Relaxed structures: Pa-3 PdAs2(100) on Fm-3m Ir2P(100)

2 cells of PdAs2(100) on 5 of Ir2P(100), with [01-1] along [01-3]; the film is strained by +2.9% and +2.9% in the plane and −1.6% along its normal. The learned potential PET-MAD placed the film on the substrate, for up to three pairs of terminations. DFT then relaxed up to 6 Å on each side of the interface, with the rest of the substrate held and the rest of the film rigid, and the same atoms of each slab alone.

The interface (32 As, 50 Ir, 25 P and 16 Pd atoms), relaxed in r2SCAN+rVV10:
123
Lattice="3.911 7.822 0 -7.822 3.911 0 0 0 38.4" pbc="T T F"
P -1.955 1.954 7.385
P -5.866 5.864 7.385
P -1.955 5.864 7.385
P 1.956 5.864 7.385
P -1.955 9.775 7.385
Ir -3.909 1.953 8.632
Ir 0.002 1.954 8.632
Ir -5.864 3.909 8.631
Ir -1.953 3.909 8.631
Ir -3.909 5.864 8.632
Ir 0.002 5.864 8.632
Ir -5.864 7.82 8.631
Ir -1.953 7.82 8.631
Ir 1.958 7.82 8.631
Ir -3.909 9.775 8.632
P -7.82 3.911 10.014
P -3.909 3.911 10.014
P 0.002 3.911 10.014
P -3.909 7.822 10.014
P 0.002 7.822 10.014
Ir -3.909 1.955 11.397
Ir 0.002 1.955 11.397
Ir -5.864 3.91 11.396
Ir -1.953 3.91 11.396
Ir -3.909 5.866 11.397
Ir 0.002 5.866 11.397
Ir -5.864 7.821 11.396
Ir -1.953 7.821 11.396
Ir 1.958 7.821 11.396
Ir -3.909 9.777 11.397
P -1.956 1.956 12.767
P -5.867 5.867 12.767
P -1.956 5.867 12.767
P 1.956 5.867 12.767
P -1.956 9.777 12.767
Ir -3.911 1.956 14.15
Ir 0 1.956 14.15
Ir -5.867 3.911 14.15
Ir -1.955 3.911 14.15
Ir 1.956 3.911 14.15
Ir -3.911 5.867 14.15
Ir 0 5.867 14.15
Ir -1.955 7.822 14.15
Ir 1.956 7.822 14.15
Ir -3.911 9.777 14.15
P -3.915 3.908 15.531
P -0.001 3.912 15.521
P -3.91 7.82 15.532
P -0.009 7.828 15.532
P -3.909 11.724 15.53
Ir 0.003 1.946 16.923
Ir -3.917 1.958 16.896
Ir -5.874 3.897 16.945
Ir -1.946 3.906 16.894
Ir 1.942 3.898 16.888
Ir -3.913 5.857 16.906
Ir -0.008 5.869 16.939
Ir -1.961 7.827 16.938
Ir 1.95 7.821 16.889
Ir -3.923 9.771 16.907
P -1.925 1.948 18.267
P -1.931 5.829 18.312
P -5.892 5.86 18.308
P 1.92 5.867 18.275
P -1.975 9.783 18.336
Ir -3.9 2.023 19.6
Ir -1.994 3.886 19.637
Ir -3.918 5.831 19.612
Ir -5.811 7.837 19.592
Ir 1.928 7.811 19.605
Ir -3.934 9.72 19.646
Ir -0.027 1.947 19.728
Ir -1.915 7.798 19.698
Ir -5.919 3.919 19.759
Ir 0.022 5.853 19.787
As -3.341 7.115 21.519
As 0.965 3.314 21.634
As -4.513 4.602 21.619
As -1.364 1.08 21.7
As -0.956 9.165 21.677
As -1.088 4.53 21.78
As 1.33 6.676 21.768
As -3.042 10.404 21.8
Pd -2.93 2.845 22.113
Pd -4.921 8.776 22.119
Pd -6.84 4.937 22.372
Pd -1.044 6.884 22.373
As -2.595 2.382 24.567
As -4.556 8.253 24.556
As 0.85 1.898 24.66
As -1.124 7.755 24.677
Pd 0.904 4.341 25.285
Pd -3.018 6.311 25.269
Pd 2.853 8.275 25.273
Pd -1.055 10.202 25.284
As -1.572 4.293 25.692
As -5.003 4.848 25.691
As 0.864 6.809 25.698
As -3.531 10.158 25.689
As -0.375 1.393 27.503
As -3.833 1.989 27.502
As -2.331 7.26 27.503
As -5.788 7.855 27.502
Pd -1.773 3.361 28.076
Pd -5.728 5.445 28.074
Pd 0.138 7.4 28.074
Pd -3.729 9.227 28.076
As -5.813 3.007 28.644
As 0.054 4.963 28.644
As -3.306 5.259 28.638
As 2.561 7.215 28.638
As -1.335 2.706 30.562
As -5.768 6.236 30.566
As 0.098 8.191 30.566
As -3.291 8.572 30.562
Pd 0.207 0.878 31.063
Pd -3.681 2.758 31.057
Pd 2.185 4.714 31.057
As -0.223 4.831 31.09
As -3.6 5.204 31.082
Pd -1.749 6.744 31.063
As 2.266 7.159 31.082
As -2.178 10.698 31.09

The strained slab of Pa-3 PdAs2(100) alone (32 As and 16 Pd atoms), relaxed in r2SCAN+rVV10:
48
Lattice="3.911 7.822 0 -7.822 3.911 0 0 0 22.4" pbc="T T F"
As 0.592 1.871 6.692
As -2.789 2.24 6.695
As -1.363 7.737 6.692
As -4.745 8.105 6.695
Pd -0.936 3.777 6.792
Pd -4.825 5.663 6.793
Pd 1.042 7.62 6.793
Pd -2.892 9.642 6.791
As -4.953 3.264 7.275
As 0.914 5.221 7.276
As -2.479 5.619 7.276
As 3.389 7.574 7.276
As 0.912 2.009 9.152
As -2.45 2.319 9.155
As -1.044 7.875 9.152
As -4.406 8.185 9.155
Pd -4.871 2.496 9.754
Pd 0.995 4.452 9.754
Pd -2.872 6.28 9.753
Pd 2.994 8.236 9.753
As -1.474 4.296 10.295
As -4.943 4.923 10.293
As 0.924 6.878 10.293
As -3.43 10.162 10.294
As -0.502 1.377 12.069
As 1.907 3.928 12.068
As -2.458 7.243 12.069
As -0.049 9.794 12.068
Pd -1.9 3.344 12.641
Pd -5.855 5.428 12.64
Pd 0.012 7.384 12.64
Pd -3.856 9.21 12.641
As -5.94 2.991 13.209
As -0.073 4.946 13.209
As -3.432 5.243 13.204
As 2.434 7.198 13.204
As -1.462 2.689 15.128
As -5.895 6.219 15.132
As -0.028 8.175 15.132
As -3.418 8.555 15.128
Pd 0.08 0.861 15.629
Pd -3.808 2.741 15.622
Pd 2.059 4.697 15.622
As -3.727 5.187 15.648
Pd -1.876 6.727 15.629
As 2.139 7.142 15.648
As -0.35 4.814 15.655
As -2.305 10.681 15.655
